Relaxed structures from a DFT study of an O vacancy near the interface of amorphous Al2O3 on amorphous SiO2

They can include metastable forms and reference structures, such as a clean host or a free molecule. Learned potentials proposed many of the starting structures, and made any amorphous part.

A reaction's end (Al52H2O147Si35), relaxed in HSE06:
236
Lattice="11 0 0 0 11 0 0 0 24.3453" pbc="T T T"
Al 5.35 1.003 0.128
Al 2.372 8.408 0.057
Al 2.493 2.903 0.16
O 2.871 6.333 0.224
Si 7.117 7.419 0.265
O 1.037 1.949 0.37
Si 8.882 5.152 0.424
O 4.173 8.712 0.365
O 4.073 2.162 0.516
Al 5.984 4.827 0.598
O 2.356 10.289 0.6
Al 0.852 0.213 0.757
Al 10.509 2.806 0.851
O 9.452 1.521 1.189
O 7.632 4.355 1.15
O 6.054 6.55 1.189
Al 9.842 7.753 1.244
O 8.087 8.305 1.261
Al 3.814 10.027 1.606
O 5.13 0.194 1.735
O 9.544 6.029 1.652
O 1.861 7.995 1.708
O 2.625 3.683 1.786
Al 2.379 6.317 1.954
O 5.425 4.108 2.084
Al 4.164 2.947 2.19
O 10.916 3.543 2.399
O 0.616 10.86 2.508
Al 8.505 1.27 2.571
O 10.519 8.526 2.606
Al 7.41 9.1 2.836
O 7.49 10.842 2.78
Al 5.427 6.779 2.928
Al 1.253 9.188 2.883
Al 7.121 4.114 3.005
Al 10.311 5.136 3.002
O 1.185 5.53 2.962
O 5.81 8.459 2.969
O 7.081 2.273 3.096
Al 1.507 3.687 3.217
O 3.682 6.439 3.198
O 3.063 9.877 3.181
Al 5.924 0.864 3.257
O 4.409 1.986 3.634
O 8.749 4.379 3.695
Al 0.319 0.869 3.92
O 1.639 2.005 3.928
O 6.354 5.609 3.927
O 9.607 1.374 3.962
O 8.4 8.41 4.087
O 10.158 6.272 4.319
Al 10.195 7.996 4.341
O 2.77 4.07 4.441
O 0.974 8.547 4.525
Al 3.867 10.29 4.683
O 5.55 10.839 4.678
Al 3.034 5.754 4.793
Al 3.158 2.339 4.997
Al 9.414 2.428 5.374
O 10.848 3.428 5.361
Al 9.137 5.209 5.357
O 0.251 10.888 5.444
O 2.996 0.532 5.599
O 3.567 8.807 5.612
O 4.408 5.727 5.833
Al 6.223 5.948 5.758
Al 7.887 8.221 5.787
O 7.988 6.399 5.984
Al 1.886 8.33 5.971
O 8.379 3.674 6.068
O 2.003 6.595 6.141
O 7.977 10.052 6.096
Al 6.507 0.04 6.222
O 6.11 7.742 6.158
O 9.818 8.34 6.204
Al 9.687 10.463 6.421
Al 1.596 0.145 6.582
O 6.57 1.677 6.597
O 9.518 1.276 6.692
O 3.545 2.97 6.684
O 10.299 5.538 6.742
Al 4.736 8.531 6.887
Al 10.994 3.986 6.993
O 6.102 4.598 7.005
Al 7.113 3.178 7.145
Al 4.35 4.56 7.273
O 5.6 10.005 7.254
O 1.712 9.512 7.353
Al 9.85 6.972 7.648
O 1.29 1.485 7.657
O 1.563 4.252 7.664
Al 1.857 5.959 7.87
O 10.164 10.523 8.135
Al 2.529 2.821 8.227
Al 10.535 1.362 8.272
O 10.139 3.155 8.322
O 3.557 5.877 8.35
O 0.489 6.98 8.492
O 4.022 8.732 8.525
O 8.726 5.759 8.749
O 8.883 8.19 8.658
O 7.376 3.328 8.94
O 4.278 3.628 8.969
Al 2.456 9.371 9.014
Al 5.739 9.609 8.991
Al 8.991 4.091 9.29
Al 9.012 9.83 9.29
O 7.342 10.425 9.279
Al 7.821 7.066 9.476
O 5.063 0.092 9.72
O 6.268 7.933 9.659
Al 5.853 3.658 9.831
O 1.97 2.727 9.921
O 2.437 10.845 9.963
O 10.861 1.097 10.084
Al 3.731 5.324 10.133
O 1.759 5.449 10.177
Al 0.686 6.88 10.277
O 1.909 8.209 10.319
O 5.624 5.285 10.409
Al 6.67 0.655 10.508
Al 1.589 1.234 10.776
O 9.772 4.162 10.843
O 8.288 1.234 10.939
Si 9.648 0.342 11.009
O 5.919 2.404 11.091
O 4.019 6.861 11.124
Al 4.032 10.815 11.115
O 7.813 6.708 11.188
Al 5.875 6.94 11.23
O 10.327 7.316 11.238
Al 1.54 3.936 11.267
H 7.334 9.314 11.454
Si 2.947 7.968 11.628
H 8.047 9.475 11.586
O 3.335 4.141 11.684
O 3.698 9.309 11.889
O 5.785 10.944 11.944
O 3.094 0.962 12.069
O 0.947 2.324 12.152
O 7.578 3.976 12.219
Si 9.085 6.992 12.213
Si 9.172 4.205 12.341
O 10.258 0.461 12.529
Si 6.436 2.942 12.592
O 0.923 4.918 12.601
O 2.004 7.342 12.761
O 6.039 7.733 12.795
O 9.325 5.641 13.047
Si 10.761 1.862 13.197
O 9.689 3.035 13.286
O 5.314 3.841 13.333
Si 3.711 4.003 13.28
O 8.624 8.116 13.275
Si 6.101 0.231 13.503
O 6.86 1.677 13.51
Si 1.653 5.951 13.565
Si 3.256 1.081 13.7
Si 7.091 8.37 13.826
O 3.118 2.665 13.998
O 3.082 5.285 14.047
O 6.921 9.99 14.084
O 4.668 0.481 14.202
O 2.159 0.175 14.447
O 0.081 1.588 14.745
O 0.691 6.385 14.766
O 6.97 7.712 15.288
Si 1.046 0.585 15.546
O 0.286 10.316 16.139
Si 10.991 6.503 16.198
O 9.809 5.419 16.441
O 10.344 7.968 16.431
O 1.762 1.357 16.742
Si 6.846 7.824 16.882
O 1.145 6.274 17.291
O 5.395 7.254 17.297
Si 10.691 9.313 17.25
O 7.076 9.4 17.318
O 8.143 1.175 17.58
O 7.804 6.716 17.562
O 1.672 3.742 17.681
Si 8.844 5.507 17.749
O 8.191 4.005 17.93
O 3.186 8.273 17.934
O 9.441 9.973 18.007
Si 1.837 2.206 18.085
Si 7.96 10.579 18.059
Si 1.847 5.226 18.272
O 3.41 5.65 18.306
Si 4.202 7.072 18.329
O 0.699 8.964 18.447
Si 8.007 2.512 18.562
O 3.279 1.975 18.785
O 9.744 6.044 18.991
Si 2.194 8.969 18.99
O 0.733 1.67 19.165
O 6.523 2.285 19.206
O 2.634 10.484 19.204
O 7.289 10.768 19.534
O 1.101 5.23 19.718
O 9.054 2.421 19.817
Si 3.322 0.768 19.863
O 4.696 7.237 19.878
Si 6.331 0.948 20.122
O 4.827 0.408 20.179
Si 10.656 5.721 20.289
O 2.327 8.121 20.364
Si 0.794 1.376 20.773
O 2.38 1.2 21.133
O 9.705 4.683 21.071
Si 3.645 7.513 21.085
Si 9.583 3.11 21.198
O 10.953 0.107 21.282
O 10.973 6.807 21.408
O 0.091 2.61 21.529
O 6.622 1.324 21.635
O 3.346 6.194 21.948
O 4.297 8.618 22.064
O 9.926 8.96 22.115
O 8.587 2.782 22.419
Si 10.097 10.498 22.53
Si 0.003 7.857 22.62
O 8.652 0.183 22.72
Si 7.709 1.482 22.8
O 1.512 8.336 22.936
O 2.483 4.063 23.271
Si 3.415 5.361 23.326
Si 5.04 9.151 23.359
O 5.1 10.721 23.375
O 6.456 8.377 23.534
O 4.948 4.913 23.615
O 7.986 6.232 23.895
O 10.826 10.516 23.951
O 10.47 7.365 24.063
O 6.879 1.716 24.161
O 9.976 4.162 24.228

A reaction's end (Al52H2O147Si35), relaxed in HSE06:
236
Lattice="11 0 0 0 11 0 0 0 24.3453" pbc="T T T"
Al 2.378 8.432 0.042
Al 5.366 1.001 0.122
Al 2.502 2.906 0.136
O 2.884 6.343 0.203
Si 7.116 7.419 0.294
O 1.041 1.959 0.364
Si 8.883 5.15 0.418
O 4.179 8.722 0.362
O 4.075 2.147 0.495
Al 5.989 4.824 0.594
O 2.367 10.304 0.596
Al 0.86 0.224 0.755
Al 10.508 2.799 0.857
O 7.637 4.351 1.145
O 9.462 1.508 1.211
O 6.046 6.542 1.2
Al 9.837 7.762 1.236
O 8.08 8.289 1.306
O 9.56 6.032 1.633
Al 3.824 10.037 1.605
O 5.145 0.2 1.735
O 1.853 8.005 1.683
O 2.649 3.685 1.76
Al 2.389 6.332 1.931
O 5.438 4.08 2.069
Al 4.175 2.923 2.171
O 10.923 3.535 2.405
O 0.619 10.863 2.503
Al 8.514 1.237 2.592
O 10.497 8.535 2.605
O 7.494 10.813 2.813
O 1.191 5.53 2.919
Al 5.429 6.769 2.942
Al 7.422 9.066 2.923
Al 1.252 9.192 2.865
Al 7.126 4.091 2.993
Al 10.328 5.143 2.976
O 5.808 8.447 2.995
O 7.094 2.252 3.102
Al 1.53 3.686 3.176
O 3.679 6.44 3.19
O 3.076 9.886 3.178
Al 5.933 0.849 3.267
O 4.422 1.988 3.634
O 8.76 4.376 3.663
Al 0.338 0.879 3.92
O 1.674 1.996 3.872
O 6.351 5.578 3.924
O 9.607 1.324 3.989
O 8.384 8.375 4.195
O 10.175 6.248 4.317
Al 10.192 7.983 4.335
O 2.751 4.077 4.432
O 1.003 8.528 4.479
Al 3.867 10.286 4.691
O 5.553 10.846 4.707
Al 3.019 5.762 4.784
Al 3.153 2.347 4.98
Al 9.117 5.156 5.307
Al 9.431 2.32 5.439
O 10.898 3.244 5.434
O 0.288 10.892 5.45
O 3.007 0.547 5.602
O 3.539 8.818 5.636
Al 6.22 5.927 5.747
O 4.391 5.711 5.825
O 8.378 3.597 6.037
O 8.009 6.34 5.991
Al 7.893 8.201 5.979
Al 1.838 8.339 5.969
O 1.979 6.597 6.13
O 6.082 7.697 6.144
O 8.017 10.071 6.116
Al 6.525 0.02 6.249
O 9.988 8.369 6.157
Al 9.754 10.377 6.425
Al 1.618 0.166 6.59
O 6.581 1.637 6.718
O 3.502 2.965 6.68
O 10.283 5.429 6.699
O 9.543 1.185 6.768
Al 4.726 8.501 6.884
Al 10.979 3.893 7.026
O 6.082 4.567 6.986
Al 7.122 3.173 7.163
Al 4.323 4.547 7.257
O 5.631 9.951 7.271
O 1.679 9.53 7.358
Al 9.772 6.884 7.514
O 1.26 1.445 7.724
O 1.531 4.234 7.694
Al 1.808 5.951 7.841
O 8.352 8.119 7.922
O 10.067 10.406 8.232
Al 10.494 1.302 8.334
Al 2.514 2.817 8.252
O 3.512 5.861 8.339
O 10.105 3.116 8.388
O 0.41 6.982 8.442
O 3.983 8.742 8.523
O 8.854 5.865 8.837
O 7.385 3.422 8.956
O 4.246 3.602 8.958
Al 2.413 9.377 9.012
Al 5.658 9.588 9.018
Al 8.735 9.572 8.97
Al 9.009 4.155 9.342
O 7.278 10.41 9.347
Al 7.86 7.211 9.468
O 5.003 0.105 9.713
O 6.229 7.957 9.695
Al 5.826 3.677 9.814
O 1.905 2.726 9.941
O 2.391 10.846 9.979
Al 3.684 5.336 10.13
H 8.882 8.452 10.116
O 10.812 1.006 10.159
O 1.708 5.455 10.167
Al 0.632 6.876 10.225
O 1.859 8.206 10.297
O 5.552 5.276 10.415
Al 6.599 0.661 10.503
Al 1.574 1.239 10.815
O 8.241 1.231 10.879
O 9.778 4.167 10.911
H 9.492 10.031 10.902
O 5.901 2.41 11.072
O 3.975 6.872 11.104
Al 3.984 10.813 11.113
Si 9.606 0.478 11.167
O 7.758 6.631 11.158
Al 5.853 6.935 11.208
Al 1.48 3.96 11.271
O 10.345 7.252 11.279
Si 2.901 7.97 11.611
O 3.281 4.152 11.676
O 3.643 9.316 11.881
O 5.765 10.923 11.933
O 3.061 0.979 12.067
O 0.903 2.342 12.184
O 7.577 3.959 12.229
Si 9.021 7.024 12.158
Si 9.15 4.279 12.402
Si 6.408 2.955 12.578
O 0.887 4.928 12.623
O 10.128 0.62 12.685
O 1.978 7.362 12.764
O 5.99 7.739 12.777
O 9.227 5.728 13.092
O 8.546 8.261 13.085
Si 10.753 1.991 13.309
O 5.28 3.852 13.306
Si 3.676 4.026 13.266
O 9.704 3.177 13.411
Si 6.061 0.241 13.491
O 6.829 1.681 13.485
Si 1.627 5.976 13.563
Si 3.219 1.108 13.7
Si 7.055 8.402 13.771
O 3.087 2.69 13.994
O 3.06 5.309 14.038
O 6.866 10.007 14.091
O 4.631 0.504 14.188
O 2.115 0.208 14.441
O 0.116 1.703 14.842
O 0.675 6.417 14.767
O 7.037 7.724 15.236
Si 1.054 0.63 15.59
Si 10.987 6.532 16.201
O 0.265 10.37 16.159
O 9.812 5.441 16.441
O 10.346 8.002 16.434
O 1.828 1.35 16.781
Si 6.868 7.843 16.831
O 5.401 7.3 17.241
O 1.15 6.303 17.284
Si 10.696 9.34 17.264
O 7.104 9.418 17.273
O 7.797 6.727 17.539
O 8.156 1.188 17.575
O 1.72 3.77 17.667
Si 8.842 5.524 17.744
O 8.195 4.019 17.929
O 3.217 8.335 17.928
O 9.45 9.985 18.037
Si 7.967 10.591 18.048
Si 1.877 2.241 18.103
Si 1.865 5.259 18.259
O 3.422 5.704 18.284
Si 4.226 7.121 18.3
O 0.721 8.983 18.442
Si 8.014 2.523 18.559
O 3.31 2.01 18.819
O 9.741 6.071 18.984
Si 2.213 9.001 18.995
O 0.759 1.728 19.178
O 6.53 2.289 19.199
O 2.619 10.522 19.238
O 7.279 10.767 19.514
O 1.107 5.25 19.698
O 9.061 2.434 19.815
O 4.73 7.266 19.849
Si 3.332 0.796 19.891
Si 6.336 0.952 20.116
O 4.833 0.41 20.19
Si 10.663 5.744 20.275
O 2.358 8.129 20.352
Si 0.808 1.411 20.783
O 9.716 4.702 21.056
Si 3.68 7.519 21.066
O 2.393 1.243 21.157
Si 9.582 3.132 21.195
O 10.981 0.125 21.267
O 10.98 6.828 21.394
O 0.082 2.625 21.549
O 6.635 1.325 21.626
O 3.378 6.195 21.922
O 4.326 8.614 22.061
O 9.938 8.987 22.092
O 8.568 2.823 22.406
Si 10.119 10.522 22.515
Si 0.005 7.879 22.607
O 8.684 0.224 22.706
Si 7.718 1.504 22.791
O 1.517 8.35 22.922
O 2.497 4.071 23.251
Si 3.431 5.369 23.308
Si 5.058 9.151 23.361
O 5.12 10.721 23.368
O 4.961 4.914 23.605
O 6.472 8.381 23.555
O 7.983 6.237 23.906
O 10.846 10.53 23.936
O 10.46 7.397 24.048
O 6.889 1.724 24.153
O 9.977 4.153 24.229
